Relaxed point defects in Ca3In2P4 (C2/c)

Each is one defect in a periodic cell, named by the atoms that it adds and removes. Nearby atoms may have rearranged, and its site needn't be the most stable one. Unless it was free, the lattice is the bulk crystal's, which may come from another functional.

One P vacancy (Ca18In12P23, charge +3), relaxed in r2SCAN:
53
Lattice="0 10.0246 0 -6.5511 5.0123 7.0079 12.7547 0 7.0051" pbc="T T T"
Ca -0.099 0.851 1.688
In 4.385 3.608 2.696
In -2.598 8.781 2.825
P 1.826 9.13 3.083
Ca 4.914 8.713 3.335
Ca -1.901 3.758 3.425
Ca 1.431 6.404 3.44
P 4.299 5.875 3.767
P -1.47 6.623 3.768
P -1.905 11.003 3.916
P 5.067 1.626 4.04
In 2.721 10.97 4.429
Ca -0.096 9.108 5.251
Ca 6.37 4.082 5.377
In 3.782 6.269 6.241
In -2.625 11.278 6.337
In 10.291 1.29 6.397
Ca -5.086 8.74 6.427
P 1.249 6.714 6.5
P 8.24 5.996 6.628
P 7.738 1.703 6.727
P -4.635 5.972 6.652
Ca -1.659 6.202 6.677
P 1.781 11.102 6.673
P -5.16 11.696 6.71
Ca 11.2 6.241 6.886
Ca 7.871 8.808 7.136
Ca 4.812 11.347 7.173
P 4.893 8.383 7.281
P -2.145 8.958 7.281
P -1.455 13.366 7.331
Ca 1.468 3.903 7.381
P 4.39 4.113 7.44
P 10.816 9.04 7.403
P 11.468 3.349 7.564
In 8.86 3.803 7.716
In 2.341 8.759 7.661
In -3.978 13.794 7.674
Ca 6.246 6.007 8.743
Ca -0.132 11.054 8.739
In 3.773 3.82 9.898
P 8.022 4.061 10.089
P 1.564 9.047 10.063
Ca 4.633 8.801 10.232
P 7.617 8.396 10.286
P 1.22 13.39 10.267
Ca 7.807 11.305 10.615
Ca 1.483 6.253 10.811
P 4.862 11.664 10.784
P 4.426 6.039 10.982
In 8.723 6.229 11.186
In 2.335 11.233 11.196
Ca 6.222 14.066 12.303

One P vacancy (Ca18In12P23, charge -3), loosely relaxed in r2SCAN:
53
Lattice="0 10.0246 0 -6.5511 5.0123 7.0079 12.7547 0 7.0051" pbc="T T T"
Ca -0.008 0.992 1.868
In 3.789 3.717 2.884
In -2.575 8.796 2.871
P 1.23 3.487 3.182
Ca -1.688 3.877 3.228
P 1.877 9.104 3.323
Ca 4.865 8.768 3.467
P 5.057 1.632 3.671
Ca 1.476 6.274 3.768
P 4.494 5.951 3.947
P -1.485 6.731 4.034
P -1.927 11.04 3.965
In 2.395 11.376 4.62
Ca 6.467 4.013 5.189
Ca -0.161 8.983 5.324
P 7.722 1.409 6.197
In 10.279 1.224 6.255
In 3.8 6.259 6.385
In -2.658 11.289 6.372
P 8.224 6.039 6.545
Ca 4.978 11.2 6.559
P 1.264 6.532 6.745
P -5.191 11.739 6.699
P -4.62 6.016 6.835
Ca 11.132 6.244 6.766
Ca 1.497 3.656 6.873
Ca -1.658 6.22 7.055
Ca 7.902 8.789 7.237
P 4.497 3.954 7.301
P 4.88 8.421 7.283
Ca -5.064 8.843 7.316
P 11.352 3.363 7.365
P -2.085 9.057 7.44
In 2.209 9.076 7.464
P 10.932 9.053 7.474
P -1.497 13.308 7.484
In 8.692 3.632 7.631
In -4.064 13.784 7.879
Ca 6.364 5.935 8.731
Ca -0.178 10.89 8.799
In 3.842 3.712 9.726
P 1.281 13.247 9.765
P 8.155 4.13 10.118
P 1.784 9.052 10.067
P 7.62 8.424 10.152
Ca 4.662 8.812 10.195
Ca 1.42 6.203 10.314
Ca 7.836 11.323 10.745
P 4.439 5.95 10.83
P 4.92 11.7 10.915
In 2.324 11.298 11.138
In 8.684 6.318 11.357
Ca 6.271 14.131 12.299

One P vacancy (Ca18In12P23, charge +1), relaxed in r2SCAN:
53
Lattice="0 10.0246 0 -6.5511 5.0123 7.0079 12.7547 0 7.0051" pbc="T T T"
Ca 0.004 0.911 1.878
In 3.826 3.659 2.967
P 1.839 9.033 3.244
Ca -1.678 3.732 3.407
Ca 4.833 8.788 3.465
P 1.308 3.241 3.552
Ca 1.488 6.228 3.679
P 4.465 5.963 3.902
P -1.498 6.643 3.864
P -1.979 10.933 3.953
P 4.965 1.632 4.052
In 2.45 11.11 4.648
Ca 6.406 4.1 5.184
Ca -0.274 8.917 5.21
In 10.388 1.278 6.287
In 3.781 6.332 6.316
In -2.669 11.214 6.38
P 7.844 1.711 6.499
P 8.251 5.986 6.535
P -4.689 5.977 6.66
Ca 11.201 6.213 6.749
P 1.258 6.782 6.704
Ca -1.742 6.201 6.821
P -5.183 11.674 6.77
Ca 1.425 3.881 6.967
Ca 5.094 11.367 6.987
P 4.912 8.49 7.143
Ca 7.959 8.8 7.108
P 4.369 4.056 7.309
In 2.355 9.148 7.33
Ca -4.991 8.773 7.39
P 10.904 9.043 7.378
P -1.497 13.332 7.359
P 11.431 3.339 7.471
P -2.038 8.999 7.503
In 8.876 3.769 7.685
In -4.051 13.788 7.783
Ca 6.329 5.936 8.684
Ca -0.252 11.008 8.795
In 3.78 3.798 9.763
In 10.142 8.742 9.771
P 1.705 9.143 9.854
P 1.231 13.366 9.961
P 8.1 3.998 10.09
P 7.605 8.323 10.053
Ca 4.651 8.814 10.094
Ca 1.431 6.293 10.511
P 4.436 6.02 10.845
Ca 7.817 11.197 10.788
P 4.908 11.688 10.764
In 2.345 11.289 11.089
In 8.695 6.243 11.2
Ca 6.24 14.072 12.257

One P vacancy (Ca18In12P23, charge -1), relaxed in r2SCAN:
53
Lattice="0 10.0246 0 -6.5511 5.0123 7.0079 12.7547 0 7.0051" pbc="T T T"
Ca 0.056 0.973 1.814
In 3.832 3.696 2.847
In -2.561 8.797 2.832
P 1.278 3.472 3.016
P 1.887 9.143 3.226
Ca -1.601 3.804 3.26
Ca 4.799 8.807 3.39
Ca 1.523 6.273 3.642
P 5.015 1.657 3.886
P 4.505 5.96 3.911
P -1.452 6.689 3.865
P -1.906 11.011 3.92
In 2.287 11.459 4.63
Ca 6.355 4.052 5.223
Ca -0.088 8.995 5.267
In 10.273 1.222 6.305
In 3.772 6.295 6.339
In -2.62 11.257 6.335
P 7.726 1.634 6.641
P -4.634 5.961 6.631
P 8.22 5.999 6.615
P 1.246 6.591 6.636
P -5.161 11.704 6.654
Ca -1.658 6.207 6.832
Ca 11.189 6.23 6.779
Ca 4.84 11.238 6.761
Ca 1.465 3.757 7.037
Ca -4.979 8.802 7.18
P 11.365 3.333 7.334
P 4.92 8.386 7.325
Ca 7.885 8.781 7.252
P 4.412 4.006 7.361
P -1.992 9.032 7.412
P 10.893 9.04 7.415
P -1.471 13.314 7.399
In 2.219 9.031 7.525
In 8.824 3.757 7.662
In -4.04 13.773 7.788
Ca 6.274 5.954 8.722
Ca -0.16 10.911 8.805
In 3.775 3.745 9.794
P 1.234 13.311 10.008
P 8.129 4.028 10.087
P 1.742 9.022 10.133
P 7.641 8.359 10.178
Ca 4.64 8.785 10.239
Ca 1.382 6.248 10.614
Ca 7.833 11.255 10.713
P 4.408 5.968 10.891
P 4.893 11.679 10.868
In 8.763 6.243 11.198
In 2.326 11.249 11.182
Ca 6.251 14.078 12.272

One P vacancy (Ca18In12P23, charge +2, atomic moments summing to 0.4 μB), relaxed in r2SCAN:
53
Lattice="0 10.0246 0 -6.5511 5.0123 7.0079 12.7547 0 7.0051" pbc="T T T"
Ca -0.068 0.868 1.708
In 3.918 3.619 2.774
In -2.569 8.781 2.845
P 1.866 9.144 3.126
Ca -1.849 3.765 3.409
Ca 4.863 8.765 3.395
Ca 1.476 6.417 3.498
P 4.352 5.889 3.817
P -1.444 6.637 3.821
P 5.088 1.644 3.94
P -1.897 11.009 3.924
In 2.544 11.322 4.218
Ca 6.348 4.067 5.281
Ca -0.082 9.109 5.273
In 3.79 6.236 6.274
In -2.625 11.275 6.347
In 10.293 1.273 6.378
P 1.262 6.694 6.538
Ca -5.045 8.746 6.477
P 8.224 5.989 6.62
P 1.789 11.076 6.619
P 7.741 1.686 6.708
P -4.634 5.967 6.654
P -5.16 11.693 6.71
Ca -1.648 6.215 6.768
Ca 11.201 6.236 6.867
Ca 4.773 11.286 6.91
Ca 7.887 8.801 7.189
P 4.932 8.353 7.287
Ca 1.465 3.839 7.365
P 4.419 4.061 7.432
P -2.126 8.985 7.355
P 10.839 9.037 7.422
P -1.468 13.358 7.361
P 11.459 3.343 7.53
In 2.38 8.77 7.638
In 8.847 3.793 7.7
In -3.996 13.787 7.713
Ca 6.257 5.974 8.741
Ca -0.157 10.968 8.745
In 3.779 3.79 9.885
P 8.063 4.053 10.1
P 1.666 9.048 10.064
Ca 4.653 8.812 10.23
P 1.218 13.375 10.245
P 7.642 8.387 10.297
Ca 7.808 11.3 10.633
Ca 1.478 6.245 10.767
P 4.885 11.679 10.863
P 4.433 6.023 10.964
In 8.753 6.223 11.203
In 2.347 11.244 11.195
Ca 6.229 14.064 12.307

One Ca vacancy (Ca17In12P24, charge -2), relaxed in r2SCAN:
53
Lattice="0 10.0246 0 -6.5511 5.0123 7.0079 12.7547 0 7.0051" pbc="T T T"
Ca -0.035 0.953 1.717
In 3.882 3.801 2.796
In -2.557 8.785 2.782
P 1.322 3.352 3.013
P 1.76 9.046 3.128
Ca -1.591 3.781 3.305
Ca 4.748 8.794 3.384
P 4.966 1.674 3.834
P 4.489 5.979 3.949
Ca 1.511 6.205 3.851
P -1.429 6.69 3.871
P -1.934 11.006 3.892
In 2.39 11.326 4.2
Ca 6.367 4.069 5.244
Ca -0.067 9.115 5.307
In 10.25 1.245 6.244
In -2.621 11.295 6.334
In 3.732 6.089 6.422
P 7.712 1.652 6.582
P -4.669 5.974 6.608
P 1.797 11.115 6.631
P -5.198 11.67 6.613
P 8.281 5.93 6.661
Ca -1.608 6.201 6.849
Ca 11.208 6.209 6.773
P 1.275 6.705 6.766
Ca 4.711 11.275 6.792
Ca 7.857 8.758 6.957
Ca -4.967 8.78 7.164
P 4.929 8.338 7.297
P 11.365 3.319 7.358
P 10.857 9.039 7.352
P -2.003 9.056 7.382
P -1.572 13.377 7.424
P 4.687 4.024 7.496
In 2.382 8.849 7.58
In 8.806 3.697 7.717
In -4.082 13.764 7.719
Ca -0.063 11.198 8.745
Ca 6.351 5.987 8.757
In 3.603 3.756 9.733
P 1.677 9.087 10.049
P 7.659 8.352 10.125
P 8.184 4.008 10.151
Ca 4.666 8.799 10.208
Ca 1.367 6.26 10.548
P 1.175 13.383 10.543
Ca 7.816 11.238 10.702
P 4.378 5.992 10.841
P 4.869 11.686 10.822
In 8.789 6.258 11.207
In 2.358 11.219 11.243
Ca 6.199 14.078 12.213

One In vacancy (Ca18In11P24, charge -3), relaxed in r2SCAN:
53
Lattice="0 10.0246 0 -6.5511 5.0123 7.0079 12.7547 0 7.0051" pbc="T T T"
Ca 0.197 1.01 1.969
In -2.54 8.804 2.84
In 3.725 3.553 2.957
P 1.211 3.548 3.09
P 1.866 9.045 3.155
Ca -1.575 3.837 3.285
Ca 4.706 8.831 3.334
P 5.194 1.635 3.693
Ca 1.526 6.29 3.654
P 4.518 5.91 3.901
P -1.472 6.717 3.923
P -1.962 11.044 3.885
Ca 6.345 3.985 5.181
Ca -0.019 9.127 5.27
In 10.271 1.238 6.338
In 3.815 6.247 6.297
In -2.613 11.26 6.328
Ca 4.522 11.197 6.434
P -5.181 11.677 6.525
P 8.212 6.006 6.612
P 1.7 10.964 6.597
P 7.71 1.645 6.685
P -4.662 5.981 6.656
P 1.286 6.655 6.695
Ca 11.196 6.253 6.797
Ca -1.677 6.269 6.959
Ca 1.43 3.689 7.107
Ca 7.877 8.809 7.213
P 11.354 3.363 7.331
P 4.924 8.365 7.342
Ca -4.99 8.851 7.276
P 4.447 3.992 7.366
P 10.885 9.047 7.417
P -1.536 13.366 7.378
P -2.042 9.058 7.459
In 8.818 3.772 7.674
In 2.345 8.831 7.708
In -4.117 13.718 7.783
Ca 6.284 5.964 8.724
Ca -0.149 10.939 8.764
In 3.774 3.761 9.793
P 8.123 4.069 10.098
P 7.643 8.365 10.125
P 1.225 13.371 10.142
P 1.808 9.036 10.186
Ca 4.714 8.822 10.289
Ca 7.837 11.28 10.642
Ca 1.422 6.244 10.651
P 4.435 5.986 10.911
P 4.895 11.72 10.919
In 8.758 6.277 11.243
In 2.339 11.292 11.188
Ca 6.258 14.095 12.29

One In vacancy (Ca18In11P24, charge -2, atomic moments summing to 0.5 μB), relaxed in r2SCAN:
53
Lattice="0 10.0246 0 -6.5511 5.0123 7.0079 12.7547 0 7.0051" pbc="T T T"
Ca 0.138 1.032 1.975
In 3.715 3.555 2.948
In -2.57 8.816 2.851
P 1.205 3.534 3.158
Ca -1.593 3.847 3.314
Ca 4.817 8.751 3.344
P 1.9 9.094 3.254
P 5.178 1.589 3.572
Ca 1.526 6.28 3.645
P 4.517 5.89 3.881
P -1.466 6.736 3.923
P -1.991 11.051 3.916
Ca 6.372 3.993 5.171
Ca -0.114 9.08 5.287
In 10.262 1.246 6.325
In 3.829 6.218 6.286
Ca 4.553 11.173 6.343
In -2.639 11.281 6.356
P 1.706 10.931 6.482
P 7.701 1.658 6.64
P 8.197 6.001 6.606
P -4.666 6.027 6.692
P 1.296 6.645 6.676
P -5.187 11.754 6.672
Ca 11.173 6.263 6.823
Ca 1.439 3.699 7.02
Ca -1.656 6.277 7.042
Ca 7.88 8.821 7.236
P 11.346 3.362 7.35
P 4.456 3.952 7.336
P 4.934 8.355 7.299
Ca -5.015 8.877 7.325
P 10.887 9.069 7.44
P -1.516 13.365 7.386
P -2.073 9.068 7.461
In 2.366 8.81 7.645
In 8.805 3.766 7.693
In -4.051 13.817 7.822
Ca 6.286 5.955 8.729
Ca -0.146 10.91 8.734
In 3.808 3.732 9.775
P 8.123 4.076 10.127
P 1.784 9.048 10.109
P 1.252 13.335 10.064
P 7.628 8.368 10.153
Ca 4.713 8.817 10.266
Ca 1.443 6.226 10.595
Ca 7.821 11.289 10.714
P 4.424 5.975 10.895
P 4.904 11.705 10.944
In 2.343 11.278 11.186
In 8.76 6.291 11.272
Ca 6.257 14.12 12.325

One interstitial P atom (Ca18In12P25, charge +1), loosely relaxed in r2SCAN:
55
Lattice="0 10.0246 0 -6.5511 5.0123 7.0079 12.7547 0 7.0051" pbc="T T T"
P 0.486 4.048 1.685
Ca 0.063 0.961 1.765
In 3.786 3.709 2.809
In -2.542 8.784 2.854
P 1.765 8.92 3.05
Ca 4.823 8.711 3.283
P 1.224 3.205 3.61
Ca -1.746 3.827 3.579
Ca 1.404 6.177 3.686
P 4.986 1.626 3.837
P 4.447 5.925 3.874
P -1.897 11.009 3.874
P -1.498 6.724 3.99
In 2.525 11.008 4.205
Ca 6.337 4.064 5.263
Ca -0.102 9.042 5.287
Ca -4.816 8.766 6.246
In 3.793 6.243 6.295
In -2.592 11.297 6.286
In 10.286 1.155 6.364
P -5.135 11.726 6.371
P -4.656 5.948 6.637
P 8.245 5.987 6.622
P 1.796 10.954 6.62
P 7.781 1.677 6.742
P 1.26 6.661 6.662
Ca 11.28 6.243 6.842
Ca 4.742 11.248 6.832
Ca -1.692 6.249 6.929
Ca 1.433 3.762 7.18
Ca 7.898 8.765 7.229
P 4.941 8.343 7.34
P 4.422 4.031 7.404
P 10.892 8.999 7.437
P -2.087 9.052 7.399
P -1.498 13.366 7.355
P 11.44 3.35 7.502
In -4.064 13.712 7.634
In 8.836 3.818 7.746
In 2.38 8.738 7.711
Ca 6.252 5.962 8.738
Ca -0.158 10.93 8.745
In 3.744 3.765 9.833
P 8.084 4.086 10.106
P 1.674 9.018 10.127
P 1.199 13.347 10.146
P 7.635 8.382 10.221
Ca 4.66 8.813 10.241
Ca 7.826 11.338 10.46
Ca 1.401 6.215 10.72
P 4.382 6.012 10.936
P 4.865 11.679 10.854
In 8.751 6.233 11.208
In 2.331 11.252 11.186
Ca 6.224 14.073 12.257

One interstitial P atom (Ca18In12P25, charge +3), relaxed in r2SCAN:
55
Lattice="0 10.0246 0 -6.5511 5.0123 7.0079 12.7547 0 7.0051" pbc="T T T"
Ca 0.03 0.968 1.642
P 1.416 3.564 2.678
In -2.526 8.739 2.803
In 4.036 3.722 3.114
P 1.776 8.991 3.087
Ca -1.56 3.839 3.221
Ca 4.832 8.741 3.498
P -1.873 11.041 3.752
Ca 1.59 6.241 3.92
P -1.387 6.708 3.939
P 5.022 1.594 3.953
P 4.593 5.968 4.095
In 2.489 11.174 4.116
In -3.883 6.169 4.164
Ca -0.116 9.084 5.214
Ca 6.421 4.079 5.399
In -2.301 11.507 6.108
Ca -5.337 8.486 6.186
In 10.222 1.233 6.352
In 3.8 6.287 6.489
P 1.619 11.112 6.516
P -4.582 5.858 6.598
P -5.007 11.429 6.564
P 8.238 5.988 6.682
P 7.696 1.657 6.753
Ca 11.151 6.243 6.846
P 1.217 6.753 6.801
Ca -1.697 6.272 6.922
Ca 4.72 11.305 6.883
Ca 7.873 8.778 7.109
P 11.361 3.351 7.347
P 4.907 8.434 7.348
Ca 1.483 3.869 7.413
P 10.884 9.035 7.398
P 4.418 4.052 7.49
P -2.429 9.229 7.494
P -1.469 13.43 7.484
In 8.829 3.761 7.717
In 2.363 8.908 7.666
In -4.023 13.7 7.725
P -4.185 10.272 8.303
Ca 6.308 5.964 8.809
Ca -0.141 11.077 8.866
In 3.781 3.776 9.924
P 8.174 4.003 10.148
P 1.635 9.108 10.09
P 7.669 8.311 10.21
Ca 4.621 8.827 10.263
Ca 7.846 11.239 10.318
P 1.227 13.392 10.288
Ca 1.435 6.274 10.706
P 4.924 11.689 10.935
P 4.413 6.03 10.958
In 2.349 11.266 11.255
Ca 6.2 14.106 12.234

One interstitial P atom (Ca18In12P25, charge -1), loosely relaxed in r2SCAN:
55
Lattice="0 10.0246 0 -6.5511 5.0123 7.0079 12.7547 0 7.0051" pbc="T T T"
Ca -0.013 0.948 1.737
P -0.477 6.264 2.146
In 3.893 3.788 2.849
In -2.593 8.924 2.848
P 1.825 9.02 3.118
Ca -1.547 3.896 3.173
P 1.383 3.296 3.336
Ca 4.808 8.797 3.267
P 5.045 1.662 3.821
P 4.591 6.004 3.934
Ca 1.615 6.229 3.892
P -1.881 11.129 3.863
P -1.466 6.872 4.001
In 2.514 11.205 4.186
Ca 6.374 4.04 5.251
Ca -0.063 9.155 5.292
In 10.242 1.169 6.294
In -2.622 11.34 6.253
In 3.863 6.281 6.353
P -5.136 11.764 6.415
P 8.175 5.999 6.552
Ca 11.154 6.221 6.636
P 1.832 10.985 6.633
P 7.71 1.662 6.671
P -4.653 6.076 6.654
P 1.303 6.683 6.766
Ca 4.789 11.248 6.825
Ca -1.693 6.283 6.914
Ca 1.445 3.768 7.099
P 11.359 3.278 7.187
Ca 7.922 8.79 7.212
P 4.439 4.028 7.346
P 4.966 8.366 7.401
P 10.893 9.019 7.412
P -2.053 9.112 7.395
P -1.517 13.406 7.377
Ca -5.104 9.006 7.459
In 8.867 3.794 7.642
In 2.429 8.79 7.736
In -4.109 13.793 7.666
Ca 6.312 5.98 8.734
Ca -0.145 10.994 8.73
In 3.744 3.782 9.75
P 8.175 4.12 10.067
P 7.633 8.413 10.115
P 1.704 9.046 10.126
P 1.205 13.376 10.076
Ca 4.71 8.788 10.402
Ca 1.405 6.235 10.649
Ca 7.838 11.341 10.565
P 4.868 11.707 10.734
P 4.38 5.968 10.866
In 2.315 11.296 11.137
In 8.73 6.328 11.219
Ca 6.24 14.106 12.225

One interstitial P atom (Ca18In12P25, charge -3), loosely relaxed in r2SCAN:
55
Lattice="0 10.0246 0 -6.5511 5.0123 7.0079 12.7547 0 7.0051" pbc="T T T"
Ca -0.077 10.825 1.758
In 3.862 3.756 2.744
P -0.878 6.637 2.719
P 1.367 3.231 3.02
Ca -1.58 3.716 3.064
P 1.831 8.924 3.276
Ca 4.796 8.698 3.57
P 5.023 1.631 3.673
P -2.002 10.934 3.807
P 4.524 5.895 3.931
Ca 1.588 6.059 3.875
In 2.429 11.208 4.119
In -3.633 6.366 4.443
P -1.111 5.79 4.722
Ca -0.423 8.641 5.031
Ca 6.411 4.12 5.212
In 10.246 1.295 6.181
In -2.58 11.35 6.22
In 3.816 6.234 6.373
P 7.705 1.807 6.453
P -5.139 11.694 6.452
P 8.174 6.068 6.554
P 1.808 11.12 6.565
Ca 4.779 11.316 6.658
P -4.682 5.886 6.766
Ca 11.219 6.311 6.88
P 1.327 6.696 6.952
P 4.905 8.446 7.018
Ca 7.845 8.95 6.967
Ca -5.006 8.767 7.116
P 11.353 3.376 7.168
Ca 1.379 3.819 7.238
P -2.01 9.097 7.347
P 10.771 9.14 7.329
P 4.493 4.042 7.388
Ca -1.75 6.196 7.428
In 8.828 3.853 7.641
In 2.407 8.909 7.584
P -1.553 13.294 7.628
In -4.143 13.64 7.827
Ca -0.175 10.987 8.705
Ca 6.427 6.165 8.77
P 7.303 8.83 9.681
In 3.788 3.852 9.802
In 9.854 8.637 9.799
P 1.722 9.187 10.031
P 8.219 4.233 10.087
Ca 4.665 8.975 10.216
P 1.214 13.467 10.154
Ca 1.437 6.367 10.449
Ca 7.809 11.424 10.512
P 4.406 6.109 10.773
P 4.861 11.833 10.91
In 2.344 11.377 11.179
Ca 6.272 14.167 12.252

One interstitial P atom (Ca18In12P25, charge +2, atomic moments summing to 0.5 μB), loosely relaxed in r2SCAN:
55
Lattice="0 10.0246 0 -6.5511 5.0123 7.0079 12.7547 0 7.0051" pbc="T T T"
Ca 0.114 1.026 1.715
In -2.498 8.735 2.819
In 3.869 3.716 3.028
P 1.804 8.955 3.114
Ca -1.523 3.833 3.227
P 1.36 3.275 3.304
Ca 4.806 8.747 3.494
P -1.864 11.035 3.725
P 5.01 1.609 3.895
Ca 1.574 6.16 3.86
P 4.568 5.947 4.028
P -1.379 6.707 3.959
In -3.874 6.189 4.181
In 2.443 11.173 4.23
Ca -0.088 9.066 5.227
Ca 6.374 4.048 5.351
Ca -5.336 8.571 6.137
In -2.26 11.586 6.067
In 10.241 1.232 6.375
In 3.811 6.262 6.428
P -4.94 11.696 6.366
P -4.567 5.96 6.618
P 1.667 10.978 6.637
P 8.221 5.996 6.659
P 7.703 1.639 6.812
Ca 11.154 6.265 6.815
P 1.23 6.71 6.765
Ca 4.717 11.257 6.852
Ca -1.679 6.316 6.983
Ca 1.49 3.795 7.25
Ca 7.893 8.769 7.176
P 11.375 3.373 7.326
P 4.926 8.383 7.376
P 10.917 9.042 7.417
P -2.529 9.311 7.439
P 4.429 4.03 7.468
P -1.45 13.464 7.499
In 8.842 3.787 7.696
In 2.369 8.803 7.744
In -3.999 13.799 7.736
P -4.338 10.436 8.06
Ca 6.293 5.961 8.798
Ca -0.135 11.045 8.871
In 3.768 3.77 9.894
P 8.185 4.042 10.128
P 7.676 8.33 10.199
P 1.658 9.052 10.159
P 1.224 13.365 10.22
Ca 4.627 8.81 10.295
Ca 7.867 11.284 10.254
Ca 1.4 6.227 10.748
P 4.92 11.685 10.921
P 4.403 6.009 10.968
In 2.343 11.263 11.234
Ca 6.236 14.11 12.245

One interstitial Ca atom (Ca19In12P24, charge +2), relaxed in r2SCAN:
55
Lattice="0 10.0246 0 -6.5511 5.0123 7.0079 12.7547 0 7.0051" pbc="T T T"
Ca -0.011 1.108 1.738
Ca -0.028 7.524 1.739
In 3.896 3.807 2.81
In -2.683 8.893 2.902
P 1.337 3.391 3.142
P 1.838 8.994 3.066
Ca -1.625 3.852 3.34
Ca 4.852 8.789 3.324
P 4.977 1.664 3.805
P -1.901 11.073 3.876
P 4.563 5.997 3.957
P -1.42 6.755 3.998
Ca 1.695 6.11 4.1
In 2.457 11.293 4.182
Ca 6.355 4.037 5.256
Ca -0.063 9.12 5.3
In 10.26 1.268 6.314
In -2.582 11.331 6.277
Ca 11.031 6.111 6.375
In 3.906 6.269 6.413
P 8.177 5.996 6.543
P -5.173 11.763 6.493
P -4.65 6.05 6.624
P 1.78 11.015 6.592
P 7.741 1.661 6.704
P 1.322 6.67 6.815
Ca 4.767 11.264 6.844
Ca -1.628 6.314 6.962
Ca 1.504 3.783 7.229
Ca 7.861 8.787 7.182
Ca -4.964 8.861 7.15
P 11.377 3.392 7.336
P -1.448 13.401 7.322
P 4.474 4.033 7.417
P 4.96 8.388 7.374
P 10.845 8.999 7.428
P -2.04 9.118 7.376
In -3.913 13.89 7.606
In 8.824 3.805 7.684
In 2.424 8.822 7.69
Ca -0.163 10.986 8.73
Ca 6.32 5.968 8.755
In 3.735 3.815 9.815
P 8.179 4.101 10.116
P 1.65 9.039 10.072
P 1.199 13.398 10.132
P 7.607 8.387 10.181
Ca 4.657 8.787 10.281
Ca 7.786 11.327 10.521
Ca 1.393 6.248 10.671
P 4.839 11.675 10.666
P 4.407 6.002 10.92
In 2.253 11.268 11.082
In 8.751 6.312 11.212
Ca 6.232 14.139 12.219

One interstitial Ca atom (Ca19In12P24, charge +1, atomic moments summing to 0.3 μB), relaxed in r2SCAN:
55
Lattice="0 10.0246 0 -6.5511 5.0123 7.0079 12.7547 0 7.0051" pbc="T T T"
Ca -0.013 1.081 1.736
Ca -0.028 7.335 1.738
In 3.878 3.815 2.826
In -2.643 8.896 2.916
P 1.808 8.926 3.046
P 1.327 3.406 3.147
Ca -1.578 3.934 3.268
Ca 4.824 8.782 3.297
P 4.966 1.65 3.784
P -1.889 11.109 3.865
P 4.583 5.996 3.974
Ca 1.701 6.106 4.114
P -1.44 6.806 4.096
In 2.415 11.258 4.146
Ca 6.356 4.024 5.256
Ca -0.072 9.131 5.298
In 10.3 1.234 6.346
In -2.588 11.35 6.261
Ca 11.028 6.103 6.365
In 3.914 6.272 6.424
P -5.152 11.807 6.395
P 8.157 5.994 6.527
P -4.662 6.089 6.64
P 1.794 11.004 6.598
P 7.749 1.647 6.717
P 1.329 6.666 6.838
Ca 4.763 11.254 6.814
Ca -1.648 6.342 7.003
Ca 1.489 3.773 7.212
Ca 7.889 8.779 7.205
Ca -5.01 8.942 7.226
P 11.388 3.407 7.338
P -1.466 13.415 7.339
P 4.468 4.024 7.404
P 4.968 8.388 7.391
P 10.876 8.933 7.442
P -2.049 9.146 7.393
In -3.955 13.892 7.589
In 8.841 3.809 7.667
In 2.426 8.82 7.706
Ca -0.166 10.985 8.726
Ca 6.326 5.965 8.76
In 3.733 3.809 9.801
P 8.192 4.126 10.1
P 1.656 9.031 10.088
P 1.191 13.396 10.114
P 7.622 8.403 10.168
Ca 4.671 8.78 10.296
Ca 7.804 11.352 10.481
Ca 1.398 6.239 10.693
P 4.834 11.673 10.652
P 4.393 5.989 10.913
In 2.247 11.271 11.073
In 8.756 6.333 11.23
Ca 6.243 14.149 12.217

One interstitial In atom (Ca18In13P24, charge +3), loosely relaxed in r2SCAN:
55
Lattice="0 10.0246 0 -6.5511 5.0123 7.0079 12.7547 0 7.0051" pbc="T T T"
Ca -0.005 1.153 1.721
In -0.037 7.722 1.736
In 3.908 3.79 2.778
P 1.802 9.021 2.971
P 1.339 3.393 3.111
Ca -1.614 3.872 3.33
Ca 4.867 8.762 3.307
P 4.955 1.627 3.764
P -1.356 6.821 3.821
P 4.568 5.98 3.912
Ca 1.695 6.138 3.943
P -1.938 11.115 3.909
In 2.425 11.35 4.192
Ca 6.353 4.035 5.24
Ca -0.049 9.14 5.275
In 10.3 1.32 6.288
In -2.582 11.348 6.331
In 3.892 6.252 6.354
P 8.177 5.976 6.543
Ca 11.046 6.134 6.471
P -4.601 6.108 6.553
P 1.786 11.003 6.588
P 1.317 6.679 6.695
P -5.248 11.83 6.665
P 7.773 1.625 6.755
Ca 4.756 11.244 6.806
Ca -1.564 6.336 6.946
Ca 7.843 8.751 7.133
Ca -4.974 8.885 7.15
Ca 1.518 3.788 7.211
P 11.385 3.396 7.344
P 4.95 8.368 7.341
P -2.041 9.116 7.34
P -1.421 13.418 7.304
P 4.468 4.022 7.395
P 10.886 9.008 7.468
In -3.855 13.979 7.547
In 8.828 3.806 7.683
In 2.415 8.786 7.673
Ca 6.288 5.961 8.72
Ca -0.131 10.974 8.729
In 3.739 3.792 9.801
In 10.006 8.982 9.92
P 8.193 4.109 10.115
P 7.571 8.411 10.132
P 1.652 9.016 10.064
P 1.206 13.382 10.144
Ca 4.635 8.789 10.266
Ca 7.704 11.359 10.361
Ca 1.399 6.222 10.699
P 4.842 11.683 10.721
P 4.404 5.994 10.904
In 8.738 6.348 11.116
In 2.269 11.246 11.094
Ca 6.228 14.152 12.201
